Relaxed surfaces of TiWC2 (R3m)

Miller indices refer to the conventional cell with roughly a = 3.0 Å, c = 46.9 Å. A slab's termination, or an adsorbate's site, needn't be the most stable one. Unless it was free, the lattice is the bulk crystal's, which may come from another functional.

A (01-12) slab (24 C, 12 Ti and 12 W atoms), relaxed in r2SCAN with the first 20 atoms held:
48
Lattice="3.0029 0 0 0 15.6904 0 0 0 26.8192" pbc="T T F"
Ti 1.501 2.93 11.395
W 0 10.68 11.385
W 0 13.471 11.695
Ti 1.501 8.036 11.963
C 0 1.574 12.117
W 0 5.373 12.539
Ti 1.501 0.214 12.838
C 0 9.203 12.965
C 1.501 3.995 13.258
C 0 11.88 13.263
C 1.501 6.581 13.546
C 0 14.549 13.559
Ti 0 2.642 13.98
W 1.501 10.393 13.97
W 1.501 13.184 14.28
Ti 0 7.748 14.548
C 1.501 1.287 14.702
W 1.501 5.086 15.124
Ti 0 15.617 15.423
C 1.501 8.916 15.55
W 0 5.931 7.582
C 1.501 4.524 8.013
C 1.501 7.211 8.324
Ti 0 3.215 8.85
Ti 0 8.303 9.425
C 1.501 1.863 9.488
W 1.501 5.663 9.95
Ti 0 0.547 10.296
C 1.501 9.484 10.339
C 0 4.271 10.645
C 0 6.878 10.941
C 1.501 14.854 10.919
C 1.501 12.131 10.993
C 1.501 11.605 15.809
C 0 3.708 15.876
C 0 6.291 16.149
C 1.501 14.285 16.162
Ti 1.501 2.309 16.513
W 0 10.111 16.512
W 0 12.906 16.834
Ti 1.501 7.486 17.063
C 0 1.005 17.334
Ti 1.501 15.335 17.959
C 0 8.586 18.166
C 0 11.317 18.334
C 0 14.006 18.791
W 1.501 9.826 18.894
W 1.501 12.641 19.219

A (01-15) slab (30 C, 15 Ti and 15 W atoms), relaxed in r2SCAN with the first 29 atoms held:
60
Lattice="3.0029 0 0 1.5015 16.1855 0 0 0 29.047" pbc="T T F"
C 1.501 2.341 11.684
W 3.003 11.945 11.655
Ti 3.003 0.89 12.181
C 3.003 7.529 12.227
C 1.501 4.848 12.381
C 3.003 15.622 12.677
C 3.003 10.123 12.948
Ti 1.501 14.164 13.171
W 1.501 8.543 13.408
Ti 3.003 5.84 13.557
W 1.501 3.12 13.7
C 3.003 12.711 13.667
C 3.003 1.645 14.19
W 1.501 11.248 14.16
Ti 1.501 0.194 14.687
C 1.501 6.832 14.732
C 3.003 4.151 14.887
C 1.501 14.926 15.182
C 1.501 9.427 15.453
Ti 3.003 13.468 15.677
W 3.003 7.847 15.914
Ti 1.501 5.143 16.062
W 3.003 2.423 16.206
C 1.501 12.015 16.173
C 1.501 0.948 16.696
W 3.003 10.552 16.666
C 3.003 6.136 17.238
Ti 1.501 15.683 17.192
C 1.501 3.455 17.392
C 1.501 5.973 7.524
Ti 3.003 7.101 8.563
W 1.501 4.571 8.814
C 3.003 3.035 9.042
Ti 1.501 1.645 9.698
C 1.501 8.208 9.653
C 3.003 5.564 9.948
C 3.003 0.164 10.118
C 1.501 10.729 10.746
Ti 3.003 14.924 10.704
W 3.003 9.23 10.887
Ti 1.501 6.557 11.082
C 1.501 13.441 11.109
W 3.003 3.818 11.236
C 3.003 14.247 17.731
C 3.003 8.756 17.925
Ti 1.501 12.796 18.172
W 1.501 7.169 18.383
W 1.501 1.608 18.602
Ti 3.003 4.474 18.576
C 3.003 11.354 18.697
W 1.501 9.881 19.146
C 3.003 0.357 19.264
Ti 3.003 14.953 19.673
C 1.501 5.418 19.782
C 1.501 13.57 20.255
C 1.501 8.079 20.37
Ti 3.003 12.103 20.634
W 3.003 6.53 20.696
C 1.501 10.669 21.253
W 3.003 9.256 21.453

A (01-18) slab (30 C, 15 Ti and 15 W atoms), relaxed in r2SCAN with the first 21 atoms held:
60
Lattice="3.0029 0 0 0 17.0668 0 0 0 26.9442" pbc="T T F"
W 1.501 6.649 11.305
Ti 1.501 15.269 11.343
C 0 13.759 11.62
Ti 1.501 12.244 11.895
C 0 2.088 12.122
C 0 10.734 12.172
C 1.501 4.762 12.363
W 1.501 9.214 12.446
W 0 0.185 13.174
Ti 1.501 2.897 13.431
C 1.501 15.721 13.441
C 1.501 7.223 13.457
W 0 5.592 13.681
Ti 0 14.212 13.719
C 1.501 12.702 13.996
Ti 0 11.187 14.272
C 1.501 1.031 14.499
C 1.501 9.677 14.549
C 0 3.705 14.739
W 0 8.158 14.822
W 1.501 16.195 15.55
C 0 3.895 7.453
Ti 1.501 4.871 8.545
C 1.501 0.781 8.557
W 0 2.332 8.552
C 1.501 9.129 9.016
Ti 0 16.386 8.986
W 0 7.767 9.087
C 1.501 14.848 9.189
Ti 0 13.383 9.566
C 1.501 3.164 9.801
C 1.501 11.833 9.75
C 0 5.834 9.893
W 0 10.351 10.084
W 1.501 1.228 10.837
C 0 16.766 11.041
Ti 0 4.02 11.051
C 0 8.243 11.122
Ti 0 1.783 15.808
C 0 6.181 15.819
C 0 14.626 15.821
W 1.501 4.544 16.005
Ti 1.501 13.095 16.049
C 0 11.621 16.405
Ti 1.501 10.116 16.638
C 0 8.615 16.957
C 0 17.006 16.968
C 1.501 2.631 17.067
W 1.501 7.09 17.201
W 0 14.997 17.787
C 1.501 5.113 18.223
Ti 1.501 0.882 18.276
W 0 3.419 18.309
C 1.501 13.67 18.251
Ti 0 12.039 18.427
C 1.501 10.593 18.811
Ti 0 9.092 18.977
C 0 1.85 19.371
W 0 6.144 19.417
C 1.501 7.58 19.375

A (10-11) slab (24 C, 12 Ti and 12 W atoms), relaxed in r2SCAN with the first 24 atoms held:
48
Lattice="3.0029 0 0 -1.5015 15.6184 0 0 0 28.147" pbc="T T F"
Ti 1.501 9.083 11.554
Ti 1.501 3.954 11.839
C 1.501 0.152 12.051
C 0 13.089 12.2
C 0 10.4 12.349
W 0 6.553 12.563
C 0 2.736 12.775
W 1.501 14.544 12.987
W 1.501 11.74 13.143
C 1.501 7.911 13.356
C 1.501 5.313 13.5
Ti 1.501 1.514 13.711
Ti 0 9.227 14.151
Ti 0 4.098 14.436
C 0 0.296 14.647
C 1.501 13.233 14.796
C 1.501 10.544 14.946
W 1.501 6.697 15.16
C 1.501 2.88 15.372
W 0 14.688 15.584
W 0 11.884 15.74
C 0 8.055 15.952
C 0 5.457 16.097
Ti 0 1.658 16.308
W 0 6.349 7.597
C 1.501 7.742 8.117
C 1.501 5.006 8.237
Ti 0 8.972 9.026
Ti 0 3.846 9.277
C 1.501 10.441 9.765
W 1.501 6.444 9.961
C 1.501 2.587 10.137
C 0 7.798 10.733
W 0 11.507 10.689
C 0 5.17 10.873
Ti 0 1.438 11.153
Ti 1.501 9.389 16.676
Ti 1.501 4.174 16.997
C 1.501 0.462 17.247
C 0 13.352 17.306
C 0 10.656 17.617
C 0 3.022 18.022
W 1.501 14.813 18.113
W 1.501 12.014 18.201
Ti 1.501 1.756 18.867
C 1.501 13.439 19.778
C 0 0.542 19.878
W 0 14.811 20.447

A (0 1 -1 11) slab (30 C, 15 Ti and 15 W atoms), relaxed in r2SCAN with the first 23 atoms held:
60
Lattice="3.0029 0 0 1.5015 18.2787 0 0 0 26.4196" pbc="T T F"
W 3.003 3.495 11.589
C 1.501 5.141 11.58
C 3.003 17.145 11.807
C 3.003 1.486 12.394
W 3.003 15.121 12.602
Ti 3.003 12.037 12.748
C 1.501 13.568 12.669
C 1.501 10.503 12.827
Ti 3.003 8.966 12.903
C 1.501 7.432 12.981
W 3.003 5.89 13.054
Ti 1.501 17.776 13.21
W 1.501 2.138 13.808
C 3.003 3.784 13.799
C 1.501 15.788 14.026
C 1.501 0.13 14.612
W 1.501 13.765 14.821
C 3.003 12.212 14.887
C 3.003 9.146 15.045
Ti 1.501 10.68 14.967
Ti 1.501 7.609 15.121
C 3.003 6.075 15.2
W 1.501 4.534 15.273
C 1.501 1.271 7.417
C 1.501 16.301 8.097
C 1.501 13.202 8.308
Ti 3.003 14.808 8.324
W 3.003 17.852 8.297
C 1.501 10.002 8.478
Ti 3.003 11.742 8.503
Ti 3.003 2.099 8.618
W 3.003 8.654 8.826
C 3.003 6.455 9.434
W 1.501 4.882 9.494
C 3.003 0.237 9.643
C 1.501 2.884 10.087
C 3.003 14.922 10.413
W 1.501 16.46 10.415
Ti 1.501 13.413 10.516
C 3.003 11.882 10.564
Ti 1.501 10.376 10.734
C 3.003 8.832 10.796
W 1.501 7.244 10.88
Ti 1.501 0.92 10.991
Ti 3.003 16.378 15.435
W 3.003 0.819 15.942
C 1.501 2.477 15.959
C 3.003 14.402 16.37
C 1.501 17.1 16.776
W 3.003 12.305 16.899
Ti 3.003 9.259 17.126
C 1.501 10.926 17.188
Ti 3.003 6.23 17.291
C 1.501 7.768 17.323
W 3.003 3.172 17.41
C 1.501 4.661 17.521
Ti 1.501 15.279 17.788
C 3.003 1.186 18.114
W 3.003 17.831 18.084
C 3.003 16.115 18.977

A (0 1 -1 14) slab (30 C, 15 Ti and 15 W atoms), relaxed in r2SCAN with the first 23 atoms held:
60
Lattice="3.0029 0 0 0 19.7603 0 0 0 25.2611" pbc="T T F"
W 1.501 2.254 11.147
C 0 3.794 11.247
C 1.501 13.578 11.172
Ti 1.501 5.327 11.341
C 0 6.863 11.439
Ti 1.501 8.396 11.533
W 0 18.201 11.475
C 1.501 0.078 11.65
C 0 9.927 11.626
W 1.501 11.478 11.734
C 0 16.115 12.048
Ti 0 14.048 12.636
W 0 0.657 13.199
C 0 11.98 13.224
C 1.501 2.197 13.299
Ti 0 3.73 13.394
C 1.501 5.266 13.491
W 1.501 16.604 13.527
Ti 0 6.799 13.585
C 1.501 8.33 13.678
C 0 18.241 13.702
W 0 9.88 13.786
C 1.501 14.518 14.101
W 0 1.542 7.592
C 1.501 2.892 7.805
C 0 19.271 7.921
Ti 0 17.32 8.656
W 0 3.879 9.125
C 0 15.085 9.072
C 1.501 5.416 9.152
C 1.501 8.514 9.347
Ti 0 6.981 9.353
C 1.501 11.617 9.442
W 1.501 19.721 9.444
Ti 0 10.06 9.523
C 0 1.599 9.657
W 0 13.16 9.744
C 1.501 17.674 9.984
Ti 1.501 15.608 10.542
Ti 1.501 12.456 14.739
C 1.501 10.375 15.315
W 1.501 18.806 15.262
C 0 0.587 15.387
Ti 1.501 2.127 15.444
W 0 14.887 15.523
C 0 3.64 15.576
Ti 1.501 5.159 15.583
C 0 6.688 15.701
C 1.501 16.611 15.782
W 1.501 8.288 15.853
C 0 13.012 16.17
Ti 0 10.65 16.645
W 0 17.352 17.167
C 0 8.745 17.413
Ti 0 0.563 17.466
C 1.501 18.759 17.492
Ti 0 3.568 17.64
C 1.501 2.08 17.671
W 0 6.641 17.673
C 1.501 5.245 17.863

A (0 1 -1 14) slab (60 C, 30 Ti and 30 W atoms), relaxed in r2SCAN with the first 48 atoms held:
120
Lattice="6.0058 0 0 0 19.7603 0 0 0 25.5894" pbc="T T F"
Ti 1.501 18.699 10.768
Ti 4.504 18.699 10.768
C 0 0.475 10.865
C 3.003 0.475 10.865
W 0 11.813 10.901
W 3.003 11.813 10.901
Ti 1.501 2.007 10.96
Ti 4.504 2.007 10.96
C 0 3.538 11.052
C 3.003 3.538 11.052
C 1.501 13.449 11.076
C 4.504 13.449 11.076
W 1.501 5.089 11.161
W 4.504 5.089 11.161
C 0 9.727 11.475
C 3.003 9.727 11.475
Ti 0 7.659 12.062
Ti 3.003 7.659 12.062
W 0 14.028 12.626
W 3.003 14.028 12.626
C 0 5.592 12.65
C 3.003 5.592 12.65
C 1.501 15.569 12.726
C 4.504 15.569 12.726
Ti 0 17.101 12.82
Ti 3.003 17.101 12.82
C 1.501 18.638 12.917
C 4.504 18.638 12.917
Ti 0 0.41 13.012
Ti 3.003 0.41 13.012
W 1.501 10.215 12.953
W 4.504 10.215 12.953
C 1.501 1.941 13.105
C 4.504 1.941 13.105
C 0 11.852 13.129
C 3.003 11.852 13.129
W 0 3.492 13.213
W 3.003 3.492 13.213
C 1.501 8.129 13.527
C 4.504 8.129 13.527
Ti 1.501 6.062 14.115
Ti 4.504 6.062 14.115
C 1.501 3.994 14.703
C 4.504 3.994 14.703
W 1.501 12.431 14.678
W 4.504 12.431 14.678
C 0 13.971 14.778
C 3.003 13.971 14.778
C 0.001 12.872 7.555
Ti 6.004 10.921 8.117
C 0.001 8.671 8.531
C 1.504 18.617 8.532
C 4.502 18.616 8.533
C 3.003 8.492 8.554
W 0 17.234 8.723
W 3.002 17.231 8.713
Ti 0.001 0.591 8.78
Ti 3.002 0.594 8.779
C 1.502 2.068 8.753
C 4.504 2.068 8.753
C 1.491 5.2 8.869
C 4.515 5.199 8.868
W 1.445 13.394 8.869
W 4.561 13.395 8.869
Ti 0 3.678 8.957
Ti 3.003 3.668 8.954
C 3.002 15.014 8.987
W 3.004 6.724 9.236
W 6.005 6.781 9.208
C 0 15.058 9.162
C 1.506 11.353 9.39
C 4.498 11.353 9.389
Ti 1.542 9.258 9.933
Ti 4.463 9.258 9.935
C 1.489 7.192 10.643
C 4.517 7.193 10.641
W 1.518 15.585 10.601
W 4.487 15.584 10.6
C 0 17.177 10.704
C 3.003 17.179 10.698
Ti 1.501 15.493 14.864
Ti 4.504 15.488 14.858
W 3.018 8.631 14.964
W 5.99 8.629 14.966
C 0.002 17.013 15.004
C 3.001 17.012 15.004
Ti 1.501 18.532 15.006
Ti 4.505 18.52 14.998
C 1.502 10.31 15.138
C 4.504 10.303 15.136
C 0.001 0.325 15.165
C 3.002 0.325 15.165
W 1.502 1.945 15.337
W 4.504 1.894 15.269
C 0.008 6.542 15.572
C 2.995 6.543 15.573
Ti 3.025 4.436 16.131
Ti 5.984 4.436 16.131
W 3.021 10.837 16.647
W 5.989 10.837 16.646
C 0.016 2.394 16.868
C 2.986 2.394 16.868
W 4.504 6.994 16.903
W 1.5 7.35 16.918
C 1.502 12.294 16.924
C 4.504 12.308 16.915
Ti 0 13.888 16.873
Ti 3.003 13.888 16.872
W 3.032 0.203 17.146
W 5.976 0.204 17.146
C 3.037 8.733 17.137
C 5.975 8.737 17.139
C 1.501 15.405 17.084
C 4.504 15.41 17.094
Ti 0.001 16.908 17.06
Ti 3.002 16.907 17.059
C 4.504 18.541 17.264
C 1.501 18.592 17.319
C 4.504 4.958 17.583
Ti 4.504 2.932 18.025
